Relaxed structures: amorphous SiO2/HfO2 with an oxide layer of 75% B and 25% Ac

Each slab has the added oxide between SiO2 below and HfO2 above. Learned potentials melted, quenched and relaxed it. DFT then relaxed only its middle, for up to 12 steps.

A slab (Ac2B6Hf24O108Si24), relaxed in r2SCAN:
164
Lattice="10.5 0 0 0 10.5 0 0 0 29" pbc="T T F"
O 6.786 10.088 5.289
O 1.712 0.873 5.417
O 9.535 0.22 5.494
O 4.285 0.281 5.482
O 4.627 8.132 5.548
O 7.779 2.079 5.848
O 3.583 2.873 5.841
O 4.343 5.45 5.796
O 2.183 6.984 5.864
Si 5.308 9.598 5.9
Si 8.001 0.454 6.027
Si 3.167 1.306 6.05
Si 0.483 0.132 6.229
O 9.868 6.897 6.173
Si 3.774 6.914 6.26
O 8.024 4.979 6.44
O 0.832 9.074 6.502
Si 4.42 4.039 6.624
Si 0.841 7.464 6.652
Si 7.532 3.424 6.772
O 5.934 3.531 6.83
Si 8.569 6.41 7.063
O 7.524 7.674 7.304
O 5.565 9.463 7.497
O 7.997 10.326 7.556
O 0.487 0.898 7.676
O 3.092 1.121 7.655
O 3.866 6.94 7.904
O 8.294 2.97 8.124
O 3.903 4.361 8.138
Si 7.041 9.083 8.058
O 1.005 6.893 8.175
Si 1.804 0.98 8.62
O 9.058 6.115 8.573
Si 3.947 5.738 9.011
Si 10.322 6.838 9.266
O 2.019 10.079 9.397
O 6.793 8.881 9.618
Si 8.095 2.714 9.723
O 5.485 5.944 9.692
O 10.046 8.404 9.67
O 1.455 1.987 9.828
O 6.949 1.557 9.918
O 2.933 5.755 10.228
O 4.047 8.956 10.335
O 9.474 2.253 10.391
O 7.742 3.987 10.656
O 10.481 6.12 10.737
Si 5.616 9.034 10.719
O 7.874 6.719 10.809
Si 2.683 9.651 10.796
Si 0.305 1.603 10.941
B 6.194 1.249 11.019
Si 6.299 6.367 11.02
Si 0.01 8.94 11.137
O 10.403 0.03 11.176
O 5.809 10.487 11.338
O 1.613 8.542 11.412
Si 9.208 6.585 11.721
O 5.728 7.746 11.688
O 2.834 0.308 11.922
O 5.828 2.196 11.932
Si 7.64 4.398 12.244
O 6.237 5.255 12.223
O 9.646 8.081 12.221
O 0.916 2.072 12.357
Ac 2.537 6.143 12.528
O 8.864 5.378 12.715
Si 2.025 1.124 13.131
O 7.726 3.188 13.282
Si 6.535 2.083 13.394
O 7.231 0.608 13.529
O 3.03 2.13 13.893
O 0.745 6.069 13.946
O 4.019 7.933 14.009
O 1.358 0.057 14.112
O 3.395 4.675 14.549
B 4.153 9.112 14.453
O 5.624 2.406 14.634
B 7.761 0.244 14.737
O 9.072 0.432 15.03
O 4.346 10.246 14.958
Si 2.987 3.222 15.115
O 9.789 8.297 15.333
O 1.433 3.159 15.631
O 6.854 6.146 15.65
Hf 0.269 6.653 15.694
O 1.806 8.209 15.699
Hf 0.341 9.881 15.697
O 6.988 0.017 15.854
Ac 4.489 6.265 16.09
Hf 5.306 1.205 16.235
O 0.119 1.424 16.527
O 3.821 2.746 16.484
B 1.034 2.414 16.698
B 7.579 6.141 16.748
B 2.415 8.793 16.799
O 8.987 6.038 16.911
O 1.67 5.933 17.012
Hf 8.64 1.067 17.066
O 6.861 2.148 17.181
O 3.681 8.51 17.197
O 1.671 9.763 17.417
O 9.273 9.789 17.564
O 4.604 0.675 18.028
O 1.541 2.64 17.956
O 6.938 6.214 18.029
O 9.089 2.716 18.26
O 3.982 5.955 18.414
Hf 3.535 2.553 18.821
Hf 1.863 6.064 18.939
O 0.195 7.452 18.876
O 5.26 3.502 19.01
Hf 7.096 2.751 19.112
Hf 9.054 6.142 19.061
Hf 3.82 9.518 19.112
O 0.117 4.848 19.293
Hf 9.936 9.308 19.342
O 5.344 8.217 19.439
Hf 0.129 2.677 19.516
Hf 5.509 6.333 19.514
O 0.081 0.731 19.592
O 7.651 0.963 19.689
O 2.574 4.195 19.726
O 8.325 7.945 19.732
O 2.597 7.956 19.72
O 2.888 0.879 19.766
O 7.822 4.549 19.773
O 4.042 2.663 21.331
O 9.293 2.659 21.327
O 4.042 6.162 21.329
O 9.291 6.158 21.327
O 4.042 9.66 21.33
O 9.291 9.658 21.328
O 1.513 2.659 21.526
O 6.764 2.658 21.524
O 1.514 6.161 21.524
O 6.763 6.158 21.523
O 1.514 9.661 21.525
O 6.763 9.659 21.523
Hf 2.626 0.91 21.814
Hf 7.876 0.909 21.809
Hf 2.627 4.412 21.814
Hf 7.877 4.409 21.81
Hf 2.628 7.911 21.812
Hf 7.876 7.909 21.81
Hf 0.039 2.658 22.913
Hf 5.291 2.659 22.915
Hf 0.039 6.158 22.913
Hf 5.29 6.158 22.913
Hf 0.04 9.658 22.914
Hf 5.29 9.658 22.914
O 1.185 0.908 23.337
O 3.993 0.912 23.288
O 6.435 0.908 23.336
O 9.242 0.911 23.285
O 1.183 4.409 23.335
O 3.993 4.415 23.289
O 6.435 4.408 23.335
O 9.242 4.41 23.286
O 1.185 7.909 23.337
O 3.993 7.912 23.288
O 6.436 7.908 23.333
O 9.242 7.91 23.285

A slab (Ac2B6Hf24O108Si24), relaxed in r2SCAN:
164
Lattice="10.5 0 0 0 10.5 0 0 0 30" pbc="T T F"
O 7.376 3.233 5.476
O 6.539 0.26 5.884
Si 7.037 1.801 6.261
O 9.09 5.178 6.376
O 6.461 5.6 6.43
Si 7.638 4.477 6.517
O 8.537 1.467 6.789
O 10.352 9.984 6.845
O 4.227 7.091 6.89
O 6.605 8.215 6.948
O 5.668 2.308 7.001
O 0.634 2.072 7.069
O 10.481 7.232 7.104
Si 6.073 9.755 7.1
O 4.453 9.65 7.237
Si 5.798 6.813 7.259
Si 9.944 0.983 7.375
O 2.06 8.692 7.371
O 3.15 3.108 7.466
O 0.946 4.693 7.478
Si 10.15 5.696 7.501
Si 0.469 8.68 7.621
Si 3.575 8.362 7.707
Si 1.544 3.213 7.807
O 7.687 3.846 8.015
Si 4.573 2.698 8.127
O 6.627 10.364 8.516
O 5.784 6.479 8.866
O 9.738 0.863 8.976
O 5.279 3.87 9.041
O 9.519 5.755 8.995
O 4.537 1.378 9.083
O 0.088 8.867 9.203
O 3.736 7.984 9.296
O 1.504 2.949 9.395
Si 6.876 3.673 9.399
Si 5.978 0.838 9.648
O 6.994 2.11 9.852
Si 0.169 10.354 9.913
Si 4.655 6.815 10.028
O 1.68 0.505 10.129
O 7.534 4.666 10.467
Si 8.958 5.464 10.474
Si 1.919 2.041 10.637
O 3.853 5.5 10.623
O 5.578 0.329 11.12
O 3.313 2.764 11.102
O 10.032 4.543 11.233
O 8.703 6.824 11.3
O 5.354 7.49 11.312
O 10.189 10.147 11.41
Si 3.449 4.304 11.682
O 0.856 2.346 11.838
O 7.677 9.705 11.881
Si 0.555 3.879 12.261
O 1.962 4.692 12.266
Si 6.351 10.432 12.476
Si 9.136 9.84 12.552
O 4.503 4.157 12.894
Si 8.543 7.098 12.895
Si 5.527 7.731 12.901
O 5.448 9.322 13.23
O 6.991 7.182 13.326
O 9.418 8.419 13.275
O 6.812 1.107 13.508
O 9.13 0.527 13.618
O 10.365 3.835 13.749
O 9.277 5.926 13.678
O 4.318 7.042 13.697
B 8.081 1.298 14.088
B 9.595 4.849 14.408
Si 4.662 4.111 14.518
B 3.448 6.565 14.626
O 8.38 2.191 15.036
O 6.086 4.537 15.022
O 3.549 5.239 15.058
O 1.005 1.034 15.213
O 4.194 2.684 15.189
O 2.437 7.214 15.23
Hf 0.024 2.578 15.672
O 9.323 4.64 15.682
O 1.379 3.951 16.131
Ac 1.464 9.464 16.111
O 7.235 8.735 16.345
Si 4.202 1.972 16.648
O 9.602 9.505 16.577
Ac 7.359 3.714 16.799
Hf 2.042 5.639 16.801
O 3.346 0.584 16.86
B 8.547 8.841 16.859
O 5.763 1.666 17.166
O 0.616 7.047 17.183
B 7.056 7.676 17.221
O 6.055 6.828 17.315
O 9.794 2.15 17.491
O 3.753 6.305 17.657
B 5.04 5.989 17.823
O 3.53 2.81 17.875
O 8.348 7.753 17.897
O 5.436 4.839 18.429
O 8.559 5.099 18.61
O 1.142 5.095 18.694
Hf 10.046 6.397 18.727
O 1.319 10.224 18.691
O 8.256 0.071 18.947
Hf 3.127 1.03 18.942
O 4.784 10.098 18.876
Hf 6.356 0.978 19.058
Hf 10.184 1.174 19.148
O 7.158 2.779 19.373
O 1.562 2.128 19.606
O 4.727 1.986 19.991
O 10.081 7.972 20.008
O 6.57 7.994 20.143
Hf 4.873 3.962 20.181
O 3.004 7.913 20.175
O 9.811 2.748 20.327
Hf 1.178 3.949 20.325
Hf 8.289 4.114 20.331
Hf 8.225 9.09 20.347
Hf 4.769 8.86 20.412
Hf 1.396 9.045 20.391
O 3.078 4.676 20.727
O 10.068 5.277 20.797
O 2.985 10.414 20.831
O 6.502 4.958 20.904
O 6.554 10.432 20.872
O 10.09 10.38 20.851
O 1.296 3.936 22.481
O 4.79 3.937 22.48
O 8.293 3.941 22.475
O 1.29 9.187 22.478
O 4.799 9.188 22.476
O 8.289 9.189 22.478
O 1.292 1.212 22.678
O 4.795 1.212 22.671
O 8.293 1.217 22.662
O 1.295 6.462 22.673
O 4.793 6.464 22.669
O 8.292 6.465 22.671
Hf 3.042 0.1 22.961
Hf 6.545 0.097 22.96
Hf 10.04 0.099 22.962
Hf 3.043 5.347 22.965
Hf 6.542 5.349 22.96
Hf 10.042 5.351 22.961
Hf 1.292 2.685 24.065
Hf 4.794 2.682 24.062
Hf 8.293 2.683 24.057
Hf 1.293 7.933 24.061
Hf 4.794 7.933 24.061
Hf 8.292 7.934 24.062
O 3.042 3.975 24.439
O 6.541 3.974 24.431
O 10.041 3.977 24.432
O 3.043 9.226 24.43
O 6.542 9.226 24.436
O 10.037 9.227 24.433
O 3.044 1.534 24.488
O 6.547 1.532 24.485
O 10.038 1.536 24.488
O 3.044 6.786 24.489
O 6.541 6.783 24.488
O 10.042 6.785 24.487

A slab (Ac2B6Hf24O108Si24), relaxed in r2SCAN:
164
Lattice="10.5 0 0 0 10.5 0 0 0 29" pbc="T T F"
O 6.931 1.698 5.143
O 6.355 4.455 5.373
O 7.755 9.486 5.367
O 8.863 3.273 5.492
O 6.727 7.056 5.642
O 9.401 7.14 5.73
Si 7.271 3.165 5.787
Si 6.895 0.259 5.945
O 5.298 10.439 5.947
O 0.881 2.665 5.98
Si 8.002 7.991 6.029
O 4.234 6.1 6.057
Si 5.842 5.8 6.188
O 1.516 6.285 6.196
O 3.029 1.208 6.565
Si 10.006 3.238 6.629
O 3.01 3.944 6.588
Si 10.464 6.344 6.736
Si 2.876 5.554 6.781
Si 2.219 2.569 6.899
O 10.113 4.796 7.075
Si 4.367 0.51 7.151
O 7.133 3.147 7.4
O 7.339 0.576 7.504
O 8.03 8.326 7.614
O 6.109 5.636 7.775
O 9.803 2.257 7.948
O 5.075 1.674 8.053
O 4.183 9.731 8.113
O 10.271 7.116 8.16
Si 6.678 1.872 8.27
O 2.779 5.827 8.381
O 1.797 2.549 8.479
Si 8.895 7.682 8.819
O 5.873 8.049 8.979
Si 6.25 6.491 9.126
Si 0.369 2.308 9.207
Si 4.568 8.877 9.377
O 7.85 6.571 9.489
O 3.317 7.918 9.645
O 7.099 1.888 9.824
Si 3.418 6.312 9.792
O 9.249 8.841 9.843
O 0.361 0.907 10.007
O 5.001 5.871 10
O 0.128 3.443 10.354
O 4.848 9.646 10.763
O 2.625 6.037 11.183
O 2.566 0.227 11.258
O 9.321 5.42 11.324
Si 0.982 0.441 11.436
Si 7.534 1.575 11.363
Si 9.16 9.283 11.377
O 8.262 0.123 11.52
Si 9.75 3.875 11.648
O 8.536 2.79 11.81
O 0.17 9.588 11.882
Si 3.714 9.794 11.919
O 8.636 7.992 12.211
O 6.24 1.518 12.316
O 6.989 5.955 12.267
Si 8.515 6.385 12.335
O 2.917 8.488 12.429
O 0.73 1.45 12.65
Si 3.022 6.864 12.566
O 4.605 6.702 12.775
O 5.29 4.138 13.041
O 4.51 0.034 13.114
B 5.194 1.227 13.134
O 10.432 4.11 13.145
Si 5.74 5.69 13.271
O 9.154 6.033 13.843
O 2.177 6.3 13.796
B 4.609 3.461 14.011
O 4.724 2.097 14.077
B 10.178 5.088 14.077
Hf 0.414 0.932 14.553
O 6.146 5.953 14.776
O 3.807 4.083 14.909
O 9.048 0.652 15.141
O 0.256 5.173 15.319
O 0.862 2.513 15.364
Hf 2.412 5.278 15.524
O 6.695 8.99 15.769
O 1.574 10.328 15.804
Ac 7.801 6.611 16.14
B 5.545 9.622 16.126
O 5.847 0.501 16.423
O 4.335 9.171 16.413
Hf 8.094 10.312 16.618
O 3.226 6.65 16.66
O 3.589 1.387 16.754
O 9.412 8.842 16.814
B 4.93 1.355 17.008
O 7.836 4.292 17.003
Si 2.249 0.514 17.071
Ac 10.274 3.458 17.247
O 2.223 4.211 17.346
O 8.327 1.389 17.867
O 5.321 2.25 17.927
Hf 3.491 8.109 17.878
O 1.307 1.536 17.954
O 5.178 4.671 18.314
O 8.864 6.646 18.443
O 1.406 7.577 18.352
O 5.585 7.618 18.363
O 2.585 9.995 18.351
Hf 6.918 3.48 18.533
Hf 3.548 3.438 18.552
Hf 10.052 8.332 18.628
O 7.459 9.225 18.627
B 6.658 8.258 19.103
O 8.837 3.46 19.319
O 0.396 4.841 19.424
O 10.24 10.125 19.552
Hf 8.761 1.348 19.832
Hf 5.216 6.042 19.829
Hf 1.549 0.78 19.867
Hf 1.726 6.179 19.866
O 3.096 2.102 20.045
O 3.352 4.902 19.952
O 6.982 5.004 19.978
Hf 9.006 5.436 19.997
O 3.528 7.452 20.016
O 6.99 2.095 20.293
O 6.78 7.603 20.311
O 0.095 2.057 20.365
O 10.413 7.221 20.411
O 1.705 0.932 21.965
O 5.207 0.933 21.964
O 8.703 0.926 21.962
O 1.699 6.181 21.962
O 5.205 6.183 21.959
O 8.708 6.176 21.96
O 1.706 3.457 22.153
O 5.205 3.459 22.151
O 8.705 3.452 22.156
O 1.705 8.707 22.154
O 5.205 8.709 22.151
O 8.706 8.704 22.153
Hf 3.455 2.342 22.445
Hf 6.954 2.339 22.446
Hf 10.455 2.339 22.445
Hf 3.453 7.593 22.443
Hf 6.954 7.591 22.441
Hf 10.454 7.587 22.446
Hf 1.704 4.925 23.544
Hf 5.205 4.926 23.541
Hf 8.705 4.924 23.545
Hf 1.705 10.174 23.546
Hf 5.206 10.175 23.545
Hf 8.705 10.173 23.545
O 3.455 0.967 23.916
O 6.955 0.966 23.92
O 10.453 0.964 23.916
O 3.453 6.217 23.912
O 6.954 6.218 23.912
O 10.452 6.215 23.921
O 3.455 3.776 23.971
O 6.952 3.776 23.971
O 10.456 3.774 23.971
O 3.456 9.025 23.972
O 6.954 9.025 23.968
O 10.455 9.023 23.973

A slab (Ac2B6Hf24O108Si24), relaxed in r2SCAN:
164
Lattice="10.5 0 0 0 10.5 0 0 0 29" pbc="T T F"
O 0.493 5.216 5.209
O 2.573 7.153 5.397
O 10.473 7.84 5.652
O 10.097 2.412 5.813
Si 1.056 6.641 5.835
O 5.292 7.533 5.917
O 3.752 9.564 5.949
O 7.954 8.522 6.062
Si 0.107 3.94 6.201
Si 3.743 7.962 6.249
O 7.368 5.939 6.277
O 5.491 1.182 6.415
Si 6.806 7.455 6.532
O 10.063 10.273 6.539
Si 9.496 8.738 6.604
O 2.925 1.389 6.688
Si 4.159 0.345 6.841
O 8.011 1.134 6.949
Si 9.605 1.288 6.921
O 1.523 3.655 6.905
O 6.892 3.44 7.069
O 9.396 4.462 7.139
Si 6.64 1.864 7.346
Si 7.82 4.749 7.302
O 1.114 6.364 7.427
Si 2.595 2.684 7.579
O 3.295 7.754 7.814
O 3.906 3.559 7.898
O 6.683 7.696 8.144
O 9.544 8.254 8.165
O 10.08 1.79 8.415
O 5.128 5.672 8.366
O 4.412 10.347 8.377
Si 2.109 6.927 8.559
O 7.615 5.301 8.821
O 6.284 1.548 8.912
O 2.072 2.208 9.015
Si 4.027 4.717 9.019
Si 6.416 6.373 9.029
O 2.704 5.619 9.318
O 1.342 7.954 9.518
Si 5.168 0.598 9.64
Si 0.577 2.082 9.621
Si 10.23 8.138 9.624
O 0.119 3.493 10.283
O 4.512 4.079 10.412
O 9.692 6.828 10.389
O 4.161 1.491 10.594
O 6.219 6.614 10.591
O 9.964 9.382 10.605
O 5.876 10.004 10.581
O 0.621 1.068 10.86
Si 3.89 2.909 11.341
O 2.358 3.408 11.663
Si 0.766 3.754 11.73
Si 0.24 10.257 11.728
Si 9.772 6.435 11.953
O 0.48 5.322 12.145
Si 6.805 6.723 12.087
Si 5.768 9.554 12.154
O 8.259 6.001 12.302
O 4.221 8.993 12.308
O 1.657 9.687 12.282
O 6.797 8.297 12.414
O 4.704 2.88 12.736
O 0.037 2.933 12.916
O 10.186 7.677 12.907
O 9.755 0.053 12.994
O 5.885 5.867 13.103
O 6.107 0.204 13.177
Si 2.899 9.202 13.199
B 4.984 3.664 13.8
O 2.57 7.909 14.123
B 0.595 2.909 14.178
O 6.318 3.846 14.22
B 6.41 5.255 14.237
O 1.94 2.659 14.298
B 10.351 7.667 14.304
O 3.237 10.259 14.429
O 4.093 4.276 14.604
Si 9.852 10.293 14.602
Ac 1.922 5.48 14.667
O 0.081 8.891 14.9
O 10.397 6.561 15.014
O 0.27 0.968 15.25
O 10.49 3.528 15.233
O 6.811 5.969 15.296
Ac 6.235 0.884 15.375
O 8.499 10.217 15.5
Hf 2.453 1.221 15.623
O 3.947 6.571 15.89
O 5.279 8.957 15.914
O 4.14 2.093 16.046
Hf 3.382 8.557 16.036
O 8.195 2.497 16.541
Hf 4.268 4.103 16.704
Hf 5.848 7.046 16.652
Hf 10.194 2.314 16.852
O 2.264 10.047 16.923
O 2.364 4.587 16.987
O 1.69 2.098 17.377
O 6.073 3.027 17.401
B 7.415 3.167 17.394
Hf 8.585 9.748 17.633
O 5.447 5.415 17.745
O 7.434 7.838 17.653
O 6.928 0.248 17.843
O 10.105 0.56 17.9
O 3.912 7.928 18.034
O 10.268 3.892 18.251
O 7.89 4.018 18.409
B 9.164 4.631 18.644
Hf 1.848 0.415 18.823
O 3.911 3.629 18.817
O 3.822 0.472 18.922
Hf 1.93 3.921 18.891
O 9.199 5.848 19.16
O 9.208 8.87 19.255
Hf 5.67 0.362 19.449
Hf 5.809 4.08 19.388
Hf 7.983 7.409 19.582
O 2.107 5.817 19.751
Hf 3.148 7.531 19.756
O 1.888 9.06 19.825
O 1.535 2.168 19.879
O 6.349 2.194 19.955
O 6.518 5.844 20.021
O 6.432 9.069 19.985
O 5.1 0.456 21.582
O 10.351 0.453 21.578
O 5.1 3.959 21.585
O 10.352 3.954 21.574
O 5.099 7.455 21.585
O 10.349 7.453 21.575
O 2.38 0.452 21.782
O 7.63 0.452 21.769
O 2.381 3.951 21.779
O 7.63 3.952 21.77
O 7.627 7.45 21.777
O 2.38 7.454 21.78
Hf 1.267 2.202 22.064
Hf 6.515 2.201 22.06
Hf 1.268 5.702 22.06
Hf 6.513 5.7 22.068
Hf 1.266 9.201 22.063
Hf 6.515 9.202 22.062
Hf 9.101 0.45 23.161
Hf 3.854 0.452 23.17
Hf 9.103 3.949 23.159
Hf 3.853 3.952 23.171
Hf 9.104 7.448 23.161
Hf 3.853 7.452 23.172
O 5.15 2.205 23.537
O 10.398 2.204 23.535
O 5.15 5.703 23.546
O 10.399 5.699 23.532
O 5.152 9.204 23.541
O 10.399 9.198 23.535
O 2.708 2.202 23.596
O 7.957 2.199 23.583
O 2.707 5.703 23.591
O 7.958 5.698 23.589
O 2.709 9.203 23.595
O 7.958 9.203 23.584

A slab (Ac2B6Hf24O108Si24), relaxed in r2SCAN:
164
Lattice="10.5 0 0 0 10.5 0 0 0 29" pbc="T T F"
O 1.396 0.926 5.31
O 4.021 1.155 5.352
O 2.792 8.955 5.357
O 6.609 2.054 5.505
O 0.823 3.657 5.615
Si 2.76 0.124 5.77
O 9.337 1.757 5.757
O 4.261 6.503 5.807
O 4.731 3.863 5.88
Si 0.438 2.083 6
Si 5.057 2.26 6.038
O 1.676 6.366 6.204
Si 2.963 7.455 6.188
O 9.622 5.495 6.417
Si 7.914 2.068 6.511
Si 0.707 5.04 6.554
Si 5.08 5.308 6.605
O 6.716 5.609 6.618
O 8.079 3.522 7.215
Si 8.201 5.135 7.187
O 2.84 0.066 7.389
O 0.707 1.94 7.582
O 7.493 1.018 7.701
O 5.08 1.998 7.651
O 3.342 8.028 7.665
O 5.368 9.921 7.964
O 1.086 4.467 8.066
O 4.499 5.243 8.134
Si 3.788 9.513 8.158
Si 6.01 0.874 8.38
O 8.447 5.785 8.644
Si 0.792 3.009 8.785
O 9.82 3.002 9.51
O 9.025 8.247 9.631
Si 4.37 5.608 9.693
O 3.506 9.586 9.751
O 1.8 2.361 9.894
Si 8.973 6.636 9.905
O 9.001 0.452 10.017
O 6.047 1.056 9.95
O 4.07 7.122 10.161
O 3.206 4.671 10.318
O 10.453 6.107 10.372
O 5.737 5.2 10.476
Si 9.355 1.927 10.64
Si 9.106 9.484 10.696
Si 3.792 8.519 10.925
O 8.015 6.437 11.202
Si 6.463 1.766 11.329
O 7.943 2.413 11.281
O 0.083 9.575 11.352
Si 1.675 1.857 11.485
O 0.043 1.849 11.731
O 5.418 2.922 11.683
O 7.851 9.265 11.733
O 5.099 8.907 11.836
Si 2.866 4.526 11.892
Si 5.651 4.486 11.919
Si 0.28 6.01 11.972
O 2.533 8.423 11.954
O 2.415 0.584 12.07
O 2.325 3.105 12.325
O 1.779 5.607 12.297
O 6.231 0.671 12.472
Si 1.007 8.852 12.457
Si 6.463 9.557 12.514
O 9.649 5.047 12.648
O 0.148 7.471 12.615
O 4.26 4.921 12.711
Si 8.179 5.758 12.671
O 6.911 4.773 12.854
O 8.122 6.831 13.846
O 1.108 9.452 13.947
O 6.337 9.302 14.088
Ac 3.544 10.31 14.174
B 9.059 7.508 14.575
O 8.967 8.876 14.725
O 3.99 2.137 14.953
O 8.372 1.34 15.205
O 10.121 6.935 15.227
O 1.756 4.799 15.299
Ac 4.26 4.704 15.501
Hf 7.532 10.112 15.61
B 0.645 4.351 15.659
O 6.075 6.154 15.691
O 10.053 3.77 15.944
O 6.993 3.99 15.901
Hf 0.485 8.614 15.855
O 2.553 8.774 15.942
O 5.477 0.621 15.98
B 4.729 1.807 16.034
B 7.009 5.379 16.239
Hf 8.399 2.751 16.575
O 9.314 9.697 16.995
O 4.739 2.705 17.109
O 7.924 5.741 17.211
O 6.843 9.051 17.207
B 10.112 0.225 17.398
O 0.956 10.407 17.431
O 7.378 0.997 17.559
O 3.584 0.242 17.69
O 0.92 7.747 17.651
O 9.822 1.472 17.889
O 4.5 5.281 17.943
Hf 2.691 8.925 18.022
Hf 5.46 10.472 18.064
O 1.299 4.829 18.177
O 4.628 8.517 18.401
O 8.075 3.352 18.613
O 1.817 2.54 18.818
Hf 8.005 8.726 18.831
B 1.919 3.89 18.901
Hf 4.726 3.486 19
Hf 8.033 5.499 19.166
Hf 0.745 6.451 19.233
O 9.336 7.261 19.152
Hf 4.712 6.711 19.319
O 6.728 7.221 19.327
Hf 0.956 0.861 19.357
Hf 7.811 1.543 19.415
O 5.815 1.863 19.416
O 2.696 7.185 19.4
O 6.679 10.003 19.742
O 2.936 4.282 19.806
O 6.1 4.739 19.819
O 2.282 9.985 19.779
O 9.556 10.297 19.765
O 9.833 4.917 19.877
O 0.97 0.838 21.442
O 4.48 0.838 21.445
O 7.97 0.838 21.445
O 0.974 6.089 21.442
O 4.478 6.087 21.444
O 7.972 6.088 21.444
O 0.974 3.558 21.631
O 4.476 3.557 21.634
O 7.979 3.558 21.635
O 0.97 8.809 21.646
O 4.474 8.808 21.643
O 7.968 8.807 21.644
Hf 2.726 4.672 21.92
Hf 6.227 4.675 21.92
Hf 9.726 4.673 21.922
Hf 2.722 9.92 21.927
Hf 6.222 9.925 21.932
Hf 9.719 9.921 21.929
Hf 0.972 2.085 23.026
Hf 4.474 2.086 23.027
Hf 7.974 2.087 23.029
Hf 0.971 7.332 23.032
Hf 4.472 7.333 23.032
Hf 7.969 7.332 23.033
O 2.722 0.786 23.399
O 6.223 0.79 23.408
O 9.72 0.787 23.401
O 2.723 3.228 23.445
O 6.225 3.232 23.447
O 2.722 6.033 23.398
O 6.223 6.035 23.402
O 9.723 6.035 23.4
O 9.727 3.23 23.451
O 2.722 8.476 23.454
O 6.219 8.479 23.461
O 9.718 8.476 23.456

A slab (Ac2B6Hf24O108Si24), relaxed in r2SCAN:
164
Lattice="10.5 0 0 0 10.5 0 0 0 29" pbc="T T F"
O 1.267 0.123 5.32
O 0.49 7.967 5.425
O 6.557 0.323 5.515
O 2.345 2.781 5.492
O 3.813 0.568 5.632
O 9.202 10.196 5.561
O 9.549 5.747 5.813
Si 2.338 1.19 5.95
O 5.148 8.707 5.921
Si 0.176 9.542 5.893
O 1.743 5.409 5.978
O 7.135 4.186 6.138
O 4.388 4.452 6.205
Si 0.481 6.482 6.211
O 7.004 6.656 6.234
Si 5.132 10.328 6.178
Si 2.765 4.144 6.348
Si 7.849 10.387 6.446
Si 8.097 5.47 6.514
Si 6.256 7.944 6.853
Si 5.749 4.013 7.029
O 7.51 8.94 7.117
O 1.971 1.234 7.533
O 0.181 9.492 7.507
O 5.652 2.505 7.583
O 7.8 0.941 7.707
O 5.297 0.058 7.803
O 0.517 6.892 7.785
O 2.685 3.723 7.918
O 8.501 5.274 8.089
O 5.387 7.601 8.183
Si 6.307 1.23 8.355
O 5.978 4.854 8.419
Si 0.326 8.301 8.575
Si 2.272 2.344 8.663
Si 7.338 5.21 9.261
O 0.955 2.922 9.485
Si 5.456 7.333 9.745
O 1.503 8.438 9.725
O 9.667 8.757 9.653
O 3.073 1.557 9.828
O 6.437 1.313 9.965
O 6.864 6.553 10.014
O 4.102 6.534 10.127
O 7.914 4.336 10.515
O 5.645 8.669 10.612
Si 0.391 9.139 10.744
Si 1.138 3.608 10.939
O 2.012 4.969 10.896
O 0.929 0.141 11.007
Si 2.336 1.004 11.201
Si 3.501 5.523 11.223
O 4.449 4.198 11.251
Si 6.885 1.27 11.567
O 10.228 3.935 11.643
O 9.171 6.366 11.714
Si 8.86 4.8 11.764
O 8.446 1.351 11.858
O 1.712 2.398 11.902
B 9.106 7.72 11.926
O 10.315 8.409 12.05
Si 6.392 8.831 12.041
O 3.35 0.266 12.13
O 7.955 8.411 12.05
O 6.148 2.526 12.315
O 6.283 10.424 12.337
Si 5.163 3.733 12.63
O 3.572 6.248 12.68
O 5.642 7.859 13.1
O 8.396 4.276 13.256
O 5.812 5.113 13.263
Ac 9.908 1.866 13.621
Si 4.921 6.484 13.597
O 4.032 3.179 13.65
O 1.141 10.339 14.326
Ac 3.567 0.413 14.432
B 8.038 4.99 14.409
O 8.288 6.342 14.437
O 10.418 8.268 14.693
B 3.322 3.31 14.845
O 2.004 3.607 14.804
B 0.103 9.629 14.854
O 7.851 1.908 15.199
O 4.624 6.556 15.153
Si 9.581 7.004 15.262
O 0.029 5.72 15.38
O 9.605 10.413 15.433
O 7.585 4.314 15.53
O 4.677 9.401 15.635
O 3.958 2.751 15.927
B 7.594 2.998 15.959
O 10.133 2.702 16.2
Hf 0.946 4.297 16.416
O 8.845 7.63 16.563
Hf 4.582 7.828 16.701
Hf 9.027 1.116 16.926
O 2.829 5.053 17.026
O 7.507 2.626 17.341
B 7.836 7.117 17.28
O 2.701 7.968 17.34
O 6.567 7.617 17.405
O 1.77 2.713 17.637
Hf 3.707 3.336 17.899
O 0.529 5.741 18.056
O 8.047 6.002 18.065
O 0.818 9.648 18.078
O 8.287 9.865 18.107
O 5.441 4.31 18.41
O 4.698 9.452 18.438
O 4.792 1.858 18.688
Hf 2.444 6.197 18.668
O 4.453 6.659 18.685
O 9.873 1.267 18.797
Hf 2.664 9.485 18.822
Hf 6.488 2.685 19.202
Hf 6.217 6.032 19.222
Hf 6.519 9.564 19.165
Hf 0.847 2.454 19.364
Hf 9.565 5.764 19.45
Hf 9.929 9.602 19.38
O 2.568 4.29 19.641
O 10.12 3.935 19.68
O 9.834 7.728 19.732
O 2.129 0.786 19.806
O 7.193 0.854 19.84
O 7.473 4.439 19.885
O 7.129 7.824 19.886
O 2.265 7.89 19.867
O 0.866 2.572 21.435
O 6.112 2.578 21.44
O 0.857 6.076 21.439
O 6.109 6.072 21.425
O 0.859 9.567 21.44
O 6.112 9.568 21.433
O 3.39 2.57 21.634
O 8.639 2.575 21.628
O 3.383 6.072 21.627
O 8.636 6.075 21.637
O 3.387 9.57 21.628
O 8.638 9.575 21.641
Hf 2.275 0.821 21.919
Hf 7.525 0.825 21.924
Hf 2.273 4.321 21.918
Hf 7.522 4.325 21.919
Hf 2.269 7.821 21.922
Hf 7.524 7.823 21.919
Hf 4.858 2.572 23.023
Hf 10.109 2.574 23.017
Hf 4.86 6.071 23.01
Hf 10.107 6.073 23.026
Hf 4.858 9.569 23.016
Hf 10.11 9.573 23.027
O 0.903 0.823 23.39
O 3.712 0.82 23.447
O 6.151 0.821 23.391
O 0.902 4.325 23.39
O 3.711 4.323 23.444
O 6.152 4.328 23.391
O 8.961 4.322 23.447
O 0.901 7.824 23.4
O 3.711 7.821 23.443
O 6.151 7.818 23.386
O 8.963 0.83 23.452
O 8.96 7.824 23.452
